Relaxed structures: AuAl with Ag on 1 of 12 Au sites and Zn on 4 of 12 Al sites

The cell and atoms relaxed within their starting symmetry. The learned potential PET-MAD chose the sites of any additives.

The crystal (AgAl8Au11Zn4), relaxed in r2SCAN:
24
Lattice="6.9857 0.0052 0.0929 -1.735 7.131 0.0767 -1.9376 -3.9203 8.1125" pbc="T T T"
Au -1.233 5.73 0.134
Zn 1.258 6.188 1.066
Au 3.108 4.303 1.271
Al 1.279 2.483 1.444
Zn 5.621 3.428 1.486
Al 5.679 -0.394 1.711
Ag 3.846 1.514 1.723
Au 1.206 0.156 2.564
Au 0.44 4.445 3
Al 2.912 4.855 3.812
Au -1.465 0.16 4.142
Al 0.314 2.098 4.105
Au 4.783 3.084 4.056
Zn 3.013 1.127 4.225
Al 0.391 -1.612 4.466
Au 2.884 -1.22 5.382
Au 2.093 3.113 5.709
Al -2.353 3.581 6.482
Au -0.563 1.681 6.568
Al -2.285 -0.211 6.789
Al 1.965 0.775 6.844
Au 0.229 -1.152 7.038
Zn 2.067 -3.042 7.284
Au 4.57 -2.5 8.084
